Relaxed structures from a DFT study of these cases:
- tetrakis(dimethylamido)hafnium adsorbed on a full inhibitor layer of trimethoxy(propyl)silane (bound by Si(nPr)(OMe)3 + H* → SiC5H13O2* + CH4O; 2.5 per nm²) on amorphous HfO2 with 6.7 OH per nm²
- the reaction Hf(NMe2)4 → HfC8H24N4(H)* (in which the surface's O-H bond parts, with what it took from the surface in brackets; Hf(NMe2)4 = tetrakis(dimethylamido)hafnium) at a full inhibitor layer of trimethoxy(propyl)silane (bound by Si(nPr)(OMe)3 + H* → SiC5H13O2* + CH4O; 2.5 per nm²) on amorphous HfO2 with 6.7 OH per nm²
- the reaction O-H* + Hf(NMe2)4 → O-Hf(NMe2)3* + HNMe2 (Hf(NMe2)4 = tetrakis(dimethylamido)hafnium) at a full inhibitor layer of trimethoxy(propyl)silane (bound by Si(nPr)(OMe)3 + H* → SiC5H13O2* + CH4O; 2.5 per nm²) on amorphous HfO2 with 6.7 OH per nm²
- the reaction O-[C5H13O2Si]* + Hf(NMe2)4 → O-Hf(NMe2)3* + [C5H13O2Si]NMe2* (Hf(NMe2)4 = tetrakis(dimethylamido)hafnium) at a full inhibitor layer of trimethoxy(propyl)silane (bound by Si(nPr)(OMe)3 + H* → SiC5H13O2* + CH4O; 2.5 per nm²) on amorphous HfO2 with 6.7 OH per nm²
- tetrakis(dimethylamido)hafnium adsorbed on a full inhibitor layer of trimethoxy(propyl)silane (bound by Si(nPr)(OMe)3 + H* → SiC5H13O2* + CH4O; 2.5 per nm²), less one molecule per cell, on amorphous HfO2 with 6.7 OH per nm²
- the reaction Hf(NMe2)4 → HfC8H24N4(H)* (in which the surface's O-H bond parts, with what it took from the surface in brackets; Hf(NMe2)4 = tetrakis(dimethylamido)hafnium) at a full inhibitor layer of trimethoxy(propyl)silane (bound by Si(nPr)(OMe)3 + H* → SiC5H13O2* + CH4O; 2.5 per nm²), less one molecule per cell, on amorphous HfO2 with 6.7 OH per nm²
- the reaction O-H* + Hf(NMe2)4 → O-Hf(NMe2)3* + HNMe2 (Hf(NMe2)4 = tetrakis(dimethylamido)hafnium) at a full inhibitor layer of trimethoxy(propyl)silane (bound by Si(nPr)(OMe)3 + H* → SiC5H13O2* + CH4O; 2.5 per nm²), less one molecule per cell, on amorphous HfO2 with 6.7 OH per nm²
- the reaction O-[C5H13O2Si]* + Hf(NMe2)4 → O-Hf(NMe2)3* + [C5H13O2Si]NMe2* (Hf(NMe2)4 = tetrakis(dimethylamido)hafnium) at a full inhibitor layer of trimethoxy(propyl)silane (bound by Si(nPr)(OMe)3 + H* → SiC5H13O2* + CH4O; 2.5 per nm²), less one molecule per cell, on amorphous HfO2 with 6.7 OH per nm²

They can include metastable forms and reference structures, such as a clean host or a free molecule. Learned potentials proposed many of the starting structures, and made any amorphous part.

A slab (C10H38Hf28O67Si2), relaxed in r2SCAN+rVV10 with the first 49 atoms held:
145
Lattice="11.0452 0 0 -0.3012 10.8186 0 0 0 30" pbc="T T F"
H 3.936 6.808 6
O 4.147 7.473 6.655
H 0.503 1.544 7.021
H 2.618 3.776 7.005
O 1.034 0.885 7.479
O 1.971 3.436 7.627
H 6.892 8.544 7.691
O 1.544 9.102 7.87
O 9.528 8.735 8.066
Hf 3.057 7.979 8.209
H 4.377 10.627 8.22
O 2.018 6.307 8.3
O 4.565 9.685 8.312
O 6.901 8.257 8.61
Hf -0.088 9.996 8.559
O 10.165 4.413 8.75
Hf 2.333 1.742 8.914
O 4.261 1.958 8.916
Hf 1.026 4.792 8.981
H 6.879 6.044 8.958
O 9.872 0.572 9.287
O 6.962 5.309 9.578
O 7.571 2.533 9.751
Hf 8.725 8.243 9.782
O 1.72 0.124 9.932
Hf 5.617 9.168 10.042
O 1.548 3.061 10.13
Hf 8.717 4.309 10.109
O 3.958 7.954 10.117
Hf 5.618 2.347 10.356
O 9.403 6.454 10.389
O 10.53 9.066 10.431
O 5.564 0.263 10.567
Hf 8.797 1.012 10.78
O 7.66 9.826 10.836
O 0.983 5.385 10.872
O 5.046 4.194 10.951
O 6.887 7.56 10.973
O 9.74 2.813 11.216
Hf 6.206 5.764 11.69
O 1.466 8.172 11.661
Hf 0.733 10.249 11.7
Hf -0.152 6.857 11.828
Hf 0.517 3.438 11.92
O 7.726 4.499 11.956
O 4.279 2.079 12.061
O 6.846 1.814 12.203
Hf 3.387 7.977 12.179
O 5.192 9.052 12.168
O 9.964 0.164 12.263
O 0.985 1.477 12.343
O 4.173 6.116 12.328
Hf 5.164 0.309 12.649
O 10.294 5.029 12.588
O 2.812 10.177 12.559
Hf 4.004 4.005 12.73
Hf 7.385 8.686 12.749
O 9.412 8.101 12.768
O 2.084 3.834 13.178
O 6.786 6.861 13.479
O 6.683 10.451 13.494
Hf 7.464 3.128 13.634
O 5.736 4.215 13.599
O 0.461 9.913 13.724
O 0.386 6.86 13.896
Hf 10.796 1.071 13.995
O 8.859 1.73 14.242
O 3.019 8.112 14.237
O -0.072 3.156 14.254
O 4.41 0.29 14.538
Hf 10.203 5.144 14.57
Hf 10.159 8.6 14.725
Hf 2.276 10.103 14.715
O 8.272 4.68 14.815
H 5.721 4.969 14.809
O 7.973 8.778 14.828
O 3.175 5.165 15.003
Hf 7.923 0.133 15.133
O 1.571 1.223 15.101
O 6.577 1.868 15.15
Hf 1.867 3.334 15.2
Hf 7.389 6.737 15.444
Hf 1.913 6.807 15.356
O 9.645 10.53 15.399
O 3.869 2.833 15.463
O 9.454 6.856 15.586
O 5.786 5.43 15.721
O 0.725 5.063 15.834
O 0.965 8.589 15.848
Hf 4.988 1.315 16.214
O 6.265 7.953 16.639
O 3.094 10.454 16.654
O 6.273 10.633 16.674
Hf 4.203 4.713 16.765
H 6.158 9.647 16.805
H 5.557 7.514 17.126
O 2.952 6.501 17.154
O 2.349 3.677 17.32
O 5.274 3.015 17.507
H 9.85 5.781 17.485
H 0.073 10.233 17.45
H 1.687 4.299 17.644
H 9.105 4.165 17.657
O 7.801 5.786 17.694
H 3.166 7.196 17.793
C 9.083 5.206 17.995
H 5.882 3.148 18.249
Si 2.909 10.404 18.24
H 10.2 1.407 18.274
O 5.179 5.682 18.335
H 1.664 1.35 18.547
C 0.053 10.444 18.52
O 4.489 0.613 18.569
H 8.946 10.764 18.552
C 10.167 0.466 18.833
O 3.226 8.879 18.781
C 1.66 0.32 18.933
Si 6.653 5.625 18.923
H 7.588 8.526 18.922
H -0.023 9.469 19.016
H 9.28 5.237 19.07
H 5.898 8.526 19.319
O 6.856 4.1 19.552
C 6.891 8.357 19.747
C 4.73 1.285 19.798
H 4.185 2.231 19.828
H 10.104 0.711 19.898
H 5.798 1.486 19.878
H 1.718 0.414 20.026
H 8.584 3.115 20.122
C 3.116 8.475 20.14
C 7.01 6.904 20.227
H 3.277 7.397 20.183
H 2.125 8.705 20.544
H 7.063 10.392 20.483
H 4.431 0.66 20.644
C 7.729 3.638 20.562
H 8.014 6.748 20.643
H 3.879 8.96 20.757
C 7.148 9.369 20.856
H 6.315 6.729 21.061
H 7.188 2.938 21.204
H 8.099 4.456 21.187
H 8.153 9.25 21.272
H 6.437 9.245 21.678

A slab (C18H62Hf29N4O67Si2), relaxed in r2SCAN+rVV10 with the first 49 atoms held:
182
Lattice="11.0452 0 0 -0.3012 10.8186 0 0 0 35" pbc="T T F"
H 3.936 6.808 6
O 4.147 7.473 6.655
H 0.503 1.544 7.021
H 2.618 3.776 7.005
O 1.034 0.885 7.479
O 1.971 3.436 7.627
H 6.892 8.544 7.691
O 1.544 9.102 7.869
O 9.528 8.735 8.066
Hf 3.057 7.979 8.209
H 4.377 10.627 8.22
O 2.018 6.307 8.3
O 4.565 9.685 8.311
O 6.901 8.257 8.61
Hf -0.088 9.996 8.559
O 10.165 4.413 8.75
Hf 2.333 1.742 8.914
O 4.261 1.958 8.916
Hf 1.026 4.792 8.981
H 6.879 6.044 8.958
O 9.872 0.572 9.287
O 6.962 5.309 9.578
O 7.571 2.533 9.751
Hf 8.725 8.243 9.782
O 1.72 0.124 9.932
Hf 5.617 9.168 10.042
O 1.548 3.061 10.13
Hf 8.717 4.309 10.109
O 3.958 7.954 10.117
Hf 5.618 2.347 10.356
O 9.403 6.454 10.389
O 10.53 9.066 10.431
O 5.564 0.263 10.567
Hf 8.797 1.012 10.78
O 7.66 9.826 10.836
O 0.983 5.385 10.872
O 5.046 4.194 10.951
O 6.887 7.56 10.973
O 9.74 2.813 11.216
Hf 6.206 5.764 11.69
O 1.466 8.172 11.661
Hf 0.733 10.249 11.7
Hf -0.152 6.857 11.828
Hf 0.517 3.438 11.92
O 7.726 4.499 11.956
O 4.279 2.079 12.061
O 6.846 1.814 12.203
Hf 3.387 7.977 12.179
O 5.192 9.052 12.168
O 9.937 0.142 12.271
O 0.958 1.451 12.321
O 4.177 6.116 12.327
O 10.295 5.021 12.591
O 2.829 10.164 12.589
Hf 5.145 0.32 12.665
Hf 4.013 4.044 12.705
O 9.422 8.084 12.774
Hf 7.382 8.682 12.758
O 2.117 3.697 13.137
O 6.78 6.852 13.474
O 6.642 10.434 13.529
Hf 7.457 3.116 13.641
O 5.702 4.145 13.652
O 0.471 9.893 13.723
O 0.415 6.806 13.902
Hf 10.77 1.04 13.985
O -0.087 3.139 14.203
O 3.097 8.097 14.248
O 8.844 1.712 14.276
O 4.313 0.507 14.544
Hf 10.246 5.14 14.58
Hf 10.194 8.564 14.726
Hf 2.277 10.101 14.738
O 8.295 4.682 14.782
O 7.976 8.755 14.818
O 3.266 4.926 14.945
H 5.646 5.021 14.882
O 1.546 1.19 15.063
O 6.551 1.864 15.13
Hf 1.857 3.312 15.105
Hf 7.898 0.121 15.153
Hf 7.416 6.723 15.446
Hf 2.065 6.762 15.415
O 9.634 10.499 15.391
O 9.489 6.835 15.606
O 5.746 5.517 15.752
O 1.016 8.526 15.805
O 0.817 4.937 15.851
Hf 4.952 1.376 16.286
O 3.42 2.788 16.326
O 3.141 10.428 16.685
O 6.209 10.644 16.688
O 6.435 7.939 16.757
H 6.135 9.654 16.816
Hf 4.205 4.806 16.938
H 6.569 3.402 16.987
O 3.043 6.45 17.073
H 9.239 4.001 17.159
O 5.688 3.131 17.267
H 5.748 7.474 17.259
H 0.414 0.078 17.419
O 7.854 5.481 17.548
H 9.916 5.629 17.454
C 9.151 4.915 17.754
H 0.383 9.238 17.775
H 0.948 2.042 18.11
H 0.473 3.738 18.078
C 0.204 10.2 18.256
Si 3.082 10.418 18.292
O 5.364 5.807 18.423
H 9.134 9.761 18.361
O 4.366 0.972 18.462
H 3.051 3.088 18.452
H 10.358 2.495 18.568
C 0.361 2.807 18.641
H 0.976 6.08 18.635
O 3.142 4.013 18.723
H 9.313 4.656 18.801
Si 6.855 5.557 18.914
H 1.355 7.778 18.883
H 5.868 9.554 18.877
C 9.931 10.128 19.016
O 3.816 9.202 19.066
C 1.424 10.569 19.113
H 3.242 6.516 19.303
H 9.921 0.28 19.406
C 1.25 6.82 19.391
H 5.364 7.926 19.366
H 1.648 0.773 19.495
H 8.262 2.644 19.484
H 7.575 7.819 19.47
C 5.154 8.987 19.476
H 5.171 2.452 19.638
H 6.048 0.903 19.668
C 5.062 1.37 19.655
O 6.863 4.137 19.73
H 9.999 9.44 19.866
N 0.753 2.994 20.03
N 2.523 6.423 20.029
H 8.744 6.649 19.991
C 7.664 6.856 19.984
H 1.457 9.93 20.004
H 0.473 6.89 20.152
C 7.857 3.308 20.257
H 4.489 1.061 20.531
H 5.264 9.271 20.528
H 8.682 3.871 20.706
Hf 2.224 4.25 20.671
H 10.009 2.143 20.782
H 2.949 8.332 20.853
H 0.377 1.128 21.023
C 0.038 2.172 20.994
H 7.421 2.678 21.039
H 10.314 5.115 21.086
C 2.843 7.297 21.174
H 4.911 4.827 21.323
C 7.176 6.964 21.431
H 6.084 7.044 21.452
H 3.779 6.969 21.633
H 7.515 9.092 21.666
N 3.529 3.362 21.925
H 2.048 7.207 21.91
H 0.168 2.593 21.994
H 5.644 3.388 21.996
H 7.415 6.037 21.965
C 4.781 4.061 22.097
C 10.678 5.341 22.091
N 1.018 4.963 22.226
H 8.87 8.092 22.179
C 7.779 8.155 22.166
H 10.511 6.418 22.274
H 2.397 1.781 22.697
H 4.152 1.537 22.786
H 10.033 4.805 22.81
C 3.35 2.288 22.867
H 4.857 4.55 23.083
H 7.433 8.215 23.201
C 1.459 5.225 23.579
H 2.511 4.967 23.706
H 3.357 2.65 23.908
H 1.338 6.286 23.862
H 0.877 4.644 24.313

A slab (C16H55Hf29N3O67Si2), relaxed in r2SCAN+rVV10 with the first 49 atoms held:
172
Lattice="11.0452 0 0 -0.3012 10.8186 0 0 0 35" pbc="T T F"
H 3.936 6.808 6
O 4.147 7.473 6.655
H 0.503 1.544 7.021
H 2.618 3.776 7.005
O 1.034 0.885 7.479
O 1.971 3.436 7.627
H 6.892 8.544 7.691
O 1.544 9.102 7.869
O 9.528 8.735 8.066
Hf 3.057 7.979 8.209
H 4.377 10.627 8.22
O 2.018 6.307 8.3
O 4.565 9.685 8.311
O 6.901 8.257 8.61
Hf -0.088 9.996 8.559
O 10.165 4.413 8.75
Hf 2.333 1.742 8.914
O 4.261 1.958 8.916
Hf 1.026 4.792 8.981
H 6.879 6.044 8.958
O 9.872 0.572 9.287
O 6.962 5.309 9.578
O 7.571 2.533 9.751
Hf 8.725 8.243 9.782
O 1.72 0.124 9.932
Hf 5.617 9.168 10.042
O 1.548 3.061 10.13
Hf 8.717 4.309 10.109
O 3.958 7.954 10.117
Hf 5.618 2.347 10.356
O 9.403 6.454 10.389
O 10.53 9.066 10.431
O 5.564 0.263 10.567
Hf 8.797 1.012 10.78
O 7.66 9.826 10.836
O 0.983 5.385 10.872
O 5.046 4.194 10.951
O 6.887 7.56 10.973
O 9.74 2.813 11.216
Hf 6.206 5.764 11.69
O 1.466 8.172 11.661
Hf 0.733 10.249 11.7
Hf -0.152 6.857 11.828
Hf 0.517 3.438 11.92
O 7.726 4.499 11.956
O 4.279 2.079 12.061
O 6.846 1.814 12.203
Hf 3.387 7.977 12.179
O 5.192 9.052 12.168
O 9.947 0.149 12.258
O 0.974 1.461 12.317
O 4.184 6.116 12.322
O 10.292 5.043 12.588
O 2.826 10.151 12.577
Hf 5.165 0.313 12.661
Hf 4.017 4.028 12.681
O 9.429 8.087 12.782
Hf 7.388 8.677 12.762
O 2.115 3.764 13.148
O 6.791 6.855 13.478
O 6.659 10.434 13.528
Hf 7.457 3.117 13.646
O 5.69 4.154 13.64
O 0.463 9.905 13.717
O 0.42 6.816 13.95
Hf 10.767 1.045 13.977
O 10.937 3.146 14.143
O 8.84 1.711 14.275
O 3.046 8.084 14.28
O 4.346 0.446 14.52
Hf 10.206 5.147 14.578
Hf 10.186 8.581 14.739
Hf 2.279 10.09 14.723
O 8.267 4.68 14.799
H 5.654 5.069 14.813
O 7.978 8.763 14.829
O 3.172 5.104 14.997
O 1.528 1.229 15.056
O 6.554 1.871 15.115
Hf 1.811 3.328 15.081
Hf 7.901 0.121 15.165
O 9.632 10.511 15.389
Hf 1.967 6.782 15.493
Hf 7.403 6.751 15.478
O 9.477 6.84 15.613
O 5.726 5.555 15.694
O 1 8.616 15.826
O 0.733 4.905 15.865
O 3.556 2.818 15.982
Hf 4.961 1.375 16.243
O 3.149 10.476 16.642
O 6.236 10.701 16.73
Hf 4.197 4.771 16.82
O 6.392 7.967 16.753
H 6.147 9.733 16.94
H 6.536 3.445 17.109
H 9.707 5.048 17.195
H 5.652 7.584 17.245
O 5.635 3.16 17.286
O 2.763 6.312 17.318
H 0.259 10.407 17.259
H 8.621 3.672 17.542
H 0.198 6.778 17.477
O 7.753 5.575 17.601
C 8.875 4.705 17.804
H 0.837 1.191 17.855
H -0.231 8.375 18.064
C 0.607 0.172 18.178
H 9.529 0.629 18.25
Si 3.098 10.456 18.244
O 2.925 3.98 18.33
O 4.218 1.125 18.428
O 5.198 5.788 18.359
C -0.132 7.325 18.359
H 0.46 3.376 18.518
H 2.979 3.071 18.641
H 9.908 6.948 18.585
H 9.213 4.734 18.84
O 4.129 9.341 18.822
C 10.291 0.139 18.865
Si 6.687 5.764 18.928
H 9.658 9.931 19.038
C 1.44 10.441 19.058
H 6.742 8.143 19.314
H 1.236 9.394 19.317
Hf 2.245 5.671 19.44
H 5.42 2.403 19.496
N 0.767 7.11 19.468
C 5.002 1.404 19.605
C 0.41 3.197 19.597
H 8.3 7.454 19.621
H 5.808 0.671 19.687
H 10.313 0.643 19.834
H 0.884 2.221 19.796
O 6.872 4.414 19.846
C 7.234 7.306 19.824
H 10.393 3.077 19.859
H 1.791 0.167 20.012
C 4.042 8.845 20.148
H 4.443 7.836 20.161
N 1.041 4.251 20.342
H 4.36 1.351 20.489
H 3.003 8.8 20.479
H 4.263 4.153 20.611
H 8.215 3.121 20.691
C 0.073 7.329 20.721
H 10.202 6.718 20.789
H -0.228 8.382 20.845
H 4.611 9.476 20.84
C 7.79 4.112 20.872
H 8.616 4.831 20.932
N 3.299 5.947 21.174
C 7.001 7.411 21.332
H 6.915 9.577 21.368
C 4.112 4.783 21.49
H 0.695 7.065 21.579
H 5.947 7.242 21.562
H 8.507 8.919 21.719
C 0.782 4.075 21.75
H 7.278 4.1 21.84
H 5.113 5.077 21.835
H 7.549 6.623 21.858
C 7.437 8.765 21.88
H 10.75 4.123 21.983
H 1.131 3.09 22.109
H 2.575 7.672 22.143
H 3.653 4.169 22.282
H 1.283 4.84 22.343
C 3.2 6.801 22.332
H 4.187 7.166 22.66
H 7.24 8.855 22.951
H 2.77 6.265 23.195

A slab (C10H38Hf28O67Si2), relaxed in r2SCAN+rVV10 with the first 49 atoms held:
145
Lattice="11.0452 0 0 -0.3012 10.8186 0 0 0 30" pbc="T T F"
H 3.936 6.808 6
O 4.147 7.473 6.655
H 0.503 1.544 7.021
H 2.618 3.776 7.005
O 1.034 0.885 7.479
O 1.971 3.436 7.627
H 6.892 8.544 7.691
O 1.544 9.102 7.87
O 9.528 8.735 8.066
Hf 3.057 7.979 8.209
H 4.377 10.627 8.22
O 2.018 6.307 8.3
O 4.565 9.685 8.312
O 6.901 8.257 8.61
Hf -0.088 9.996 8.559
O 10.165 4.413 8.75
Hf 2.333 1.742 8.914
O 4.261 1.958 8.916
Hf 1.026 4.792 8.981
H 6.879 6.044 8.958
O 9.872 0.572 9.287
O 6.962 5.309 9.578
O 7.571 2.533 9.751
Hf 8.725 8.243 9.782
O 1.72 0.124 9.932
Hf 5.617 9.168 10.042
O 1.548 3.061 10.13
Hf 8.717 4.309 10.109
O 3.958 7.954 10.117
Hf 5.618 2.347 10.356
O 9.403 6.454 10.389
O 10.53 9.066 10.431
O 5.564 0.263 10.567
Hf 8.797 1.012 10.78
O 7.66 9.826 10.836
O 0.983 5.385 10.872
O 5.046 4.194 10.951
O 6.887 7.56 10.973
O 9.74 2.813 11.216
Hf 6.206 5.764 11.69
O 1.466 8.172 11.661
Hf 0.733 10.249 11.7
Hf -0.152 6.857 11.828
Hf 0.517 3.438 11.92
O 7.726 4.499 11.956
O 4.279 2.079 12.061
O 6.846 1.814 12.203
Hf 3.387 7.977 12.179
O 5.192 9.052 12.168
O 9.961 0.164 12.265
O 0.982 1.479 12.339
O 4.175 6.116 12.328
Hf 5.16 0.303 12.638
O 10.294 5.035 12.591
O 2.801 10.175 12.556
Hf 4.014 4 12.749
O 9.412 8.105 12.776
Hf 7.383 8.687 12.756
O 2.081 3.863 13.161
O 6.787 6.866 13.489
O 6.678 10.452 13.506
Hf 7.481 3.135 13.616
O 5.762 4.239 13.582
O 0.461 9.912 13.729
O 0.385 6.875 13.906
Hf 10.789 1.068 13.988
O -0.075 3.156 14.239
O 3.022 8.119 14.243
O 8.857 1.724 14.251
O 4.402 0.235 14.526
Hf 10.206 5.155 14.572
Hf 10.154 8.606 14.731
Hf 2.261 10.099 14.746
O 8.281 4.68 14.811
H 5.739 4.946 14.805
O 7.974 8.784 14.836
O 3.18 5.191 14.987
Hf 7.916 0.135 15.146
O 1.583 1.227 15.073
O 6.569 1.884 15.115
Hf 1.862 3.334 15.165
O 3.887 2.867 15.324
Hf 1.922 6.807 15.355
O 9.644 10.534 15.402
Hf 7.39 6.725 15.456
O 9.456 6.861 15.597
O 5.802 5.387 15.731
O 0.731 5.06 15.823
O 0.995 8.617 15.863
Hf 4.956 1.342 16.123
O 6.29 7.939 16.661
O 3.118 10.608 16.743
O 6.228 10.684 16.686
Hf 4.191 4.712 16.754
H 6.113 9.709 16.844
H 0.586 0.759 17.246
O 2.949 6.473 17.159
H 5.601 7.515 17.188
O 2.349 3.648 17.266
H 9.186 4.153 17.452
O 5.089 2.903 17.556
H 1.676 4.261 17.587
H 9.873 5.801 17.557
O 7.816 5.698 17.664
H 3.189 7.208 17.755
C 9.108 5.129 17.939
C 0.501 0.661 18.331
H 5.708 3.012 18.297
O 5.207 5.62 18.322
H 0.598 9.36 18.337
Si 2.819 10.257 18.295
H 9.338 10.456 18.271
H 9.494 1.395 18.364
O 3.472 8.759 18.608
C 10.077 0.536 18.713
H 0.917 1.582 18.753
C 1.027 10.268 18.782
Si 6.684 5.475 18.894
H 9.255 4.998 19.014
H 7.957 8.23 19.071
O 4.034 0.481 19.183
H 3.155 2.361 19.33
H 6.247 8.405 19.307
O 6.884 3.902 19.393
H 9.951 0.467 19.798
C 7.169 8.122 19.822
H 4.051 7.33 19.947
H 0.951 10.145 19.871
C 3.559 1.567 19.963
C 3.559 8.303 19.959
C 7.091 6.656 20.271
H 2.563 8.193 20.4
H 4.402 1.968 20.529
H 7.292 2.335 20.629
C 7.47 3.41 20.582
H 8.552 3.576 20.594
H 4.145 9.002 20.562
H 7.444 10.118 20.624
H 2.791 1.237 20.67
H 8.039 6.369 20.745
C 7.419 9.084 20.975
H 6.328 6.547 21.053
H 7.033 3.88 21.468
H 8.372 8.871 21.468
H 6.632 9.003 21.73

A slab (C18H62Hf29N4O67Si2), relaxed in r2SCAN+rVV10 with the first 49 atoms held:
182
Lattice="11.0452 0 0 -0.3012 10.8186 0 0 0 35" pbc="T T F"
H 3.936 6.808 6
O 4.147 7.473 6.655
H 0.503 1.544 7.021
H 2.618 3.776 7.005
O 1.034 0.885 7.479
O 1.971 3.436 7.627
H 6.892 8.544 7.691
O 1.544 9.102 7.869
O 9.528 8.735 8.066
Hf 3.057 7.979 8.209
H 4.377 10.627 8.22
O 2.018 6.307 8.3
O 4.565 9.685 8.311
O 6.901 8.257 8.61
Hf -0.088 9.996 8.559
O 10.165 4.413 8.75
Hf 2.333 1.742 8.914
O 4.261 1.958 8.916
Hf 1.026 4.792 8.981
H 6.879 6.044 8.958
O 9.872 0.572 9.287
O 6.962 5.309 9.578
O 7.571 2.533 9.751
Hf 8.725 8.243 9.782
O 1.72 0.124 9.932
Hf 5.617 9.168 10.042
O 1.548 3.061 10.13
Hf 8.717 4.309 10.109
O 3.958 7.954 10.117
Hf 5.618 2.347 10.356
O 9.403 6.454 10.389
O 10.53 9.066 10.431
O 5.564 0.263 10.567
Hf 8.797 1.012 10.78
O 7.66 9.826 10.836
O 0.983 5.385 10.872
O 5.046 4.194 10.951
O 6.887 7.56 10.973
O 9.74 2.813 11.216
Hf 6.206 5.764 11.69
O 1.466 8.172 11.661
Hf 0.733 10.249 11.7
Hf -0.152 6.857 11.828
Hf 0.517 3.438 11.92
O 7.726 4.499 11.956
O 4.279 2.079 12.061
O 6.846 1.814 12.203
Hf 3.387 7.977 12.179
O 5.192 9.052 12.168
O 9.962 0.17 12.266
O 4.187 6.128 12.335
O 0.994 1.483 12.351
Hf 5.16 0.302 12.639
O 10.29 5.041 12.59
O 2.787 10.187 12.562
Hf 4.036 3.976 12.81
O 9.415 8.109 12.781
Hf 7.386 8.69 12.752
O 2.07 3.948 13.122
O 6.799 6.882 13.49
O 6.694 10.46 13.495
Hf 7.501 3.162 13.589
O 5.809 4.296 13.585
O 0.454 9.915 13.725
O 0.378 6.886 13.924
Hf 10.784 1.067 13.988
O -0.065 3.162 14.209
O 8.866 1.74 14.275
O 3.026 8.126 14.254
O 4.45 0.089 14.555
Hf 10.233 5.176 14.569
Hf 10.16 8.6 14.728
Hf 2.251 10.079 14.737
O 8.296 4.718 14.792
H 5.732 5.008 14.825
O 7.975 8.784 14.838
O 3.872 2.788 14.929
O 3.228 5.209 14.956
Hf 7.909 0.15 15.141
O 1.552 1.225 15.093
O 6.571 1.909 15.061
Hf 1.878 3.314 15.081
Hf 7.429 6.731 15.446
Hf 1.969 6.799 15.415
O 9.639 10.534 15.411
O 9.49 6.867 15.645
O 5.786 5.477 15.737
O 0.758 5.037 15.822
O 1.018 8.663 15.863
Hf 4.905 1.446 15.988
O 6.208 10.763 16.686
O 3.351 0.041 16.815
Hf 4.138 4.93 16.793
O 6.479 7.898 16.827
H 6.107 9.802 16.877
H 8.802 3.677 17.107
O 2.423 3.603 17.159
O 2.899 6.475 17.179
H 0.022 1.909 17.32
H 9.857 5.108 17.28
O 5.013 3.007 17.402
H 1.696 4.205 17.379
H 5.869 7.382 17.372
H 0.174 10.358 17.481
O 7.859 5.447 17.628
C 8.997 4.581 17.687
H 3.95 8.499 17.677
H 9.202 0.264 17.907
H 10.786 6.786 17.952
H 5.621 3.026 18.161
H 0.387 8.394 18.189
Si 2.638 0.136 18.25
C 0.787 0.167 18.326
C 10.974 1.435 18.302
H 8.834 1.914 18.433
O 5.3 5.689 18.393
C 9.515 1.073 18.572
H 2.007 6.778 18.644
H 9.228 4.303 18.721
C 0.118 7.48 18.709
C 3.979 8.863 18.699
H 4.77 9.6 18.84
Si 6.766 5.309 18.888
H 0.275 2.17 19.038
O 2.692 9.452 19.042
O 3.467 1.205 19.149
H 0.583 4.951 19.128
H 0.21 10.411 19.22
O 6.807 3.698 19.313
H 2.422 2.968 19.39
N 1.302 6.928 19.4
H 10.371 7.672 19.436
H 4.153 7.998 19.351
H 6.407 8.063 19.516
H 9.387 0.709 19.596
H 8.121 8.221 19.657
C 0.953 5.603 19.93
C 3.028 2.269 19.967
C 7.243 7.826 20.177
H 3.911 2.802 20.329
C 7.381 6.303 20.335
H 1.814 5.132 20.396
H 3.876 5.955 20.421
H 6.93 2.064 20.524
H 8.425 6.035 20.544
C 7.129 3.136 20.57
H 0.16 5.7 20.674
H 2.464 1.891 20.827
H 8.189 3.281 20.81
H 4.579 10.179 20.939
Hf 2.064 8.589 20.966
H 9.557 9.528 21.004
H 6.822 5.978 21.22
H -0.116 10.617 21.279
H 6.525 3.57 21.374
H 7.027 9.624 21.39
C 3.845 6.017 21.511
C 7.035 8.538 21.509
H 4.534 0.914 21.691
C 10.395 9.749 21.678
N 0.247 8.622 21.839
C 4.136 10.645 21.821
H 3.443 5.069 21.903
H 4.886 6.082 21.86
H 6.077 8.247 21.949
N 3.083 7.153 21.976
N 2.757 10.235 22.008
H 9.831 7.123 22.18
H 7.819 8.285 22.226
H 9.967 10.053 22.645
C 10.714 7.575 22.656
H 4.754 10.362 22.688
H 0.397 6.783 22.834
H 2.523 1.15 23.103
C 2.52 0.051 23.19
C 3.209 7.299 23.417
H 1.196 10.543 23.377
H 10.388 7.968 23.631
H 4.254 7.464 23.719
H 2.617 8.141 23.781
H 2.858 6.393 23.934
H 2.818 10.63 24.084
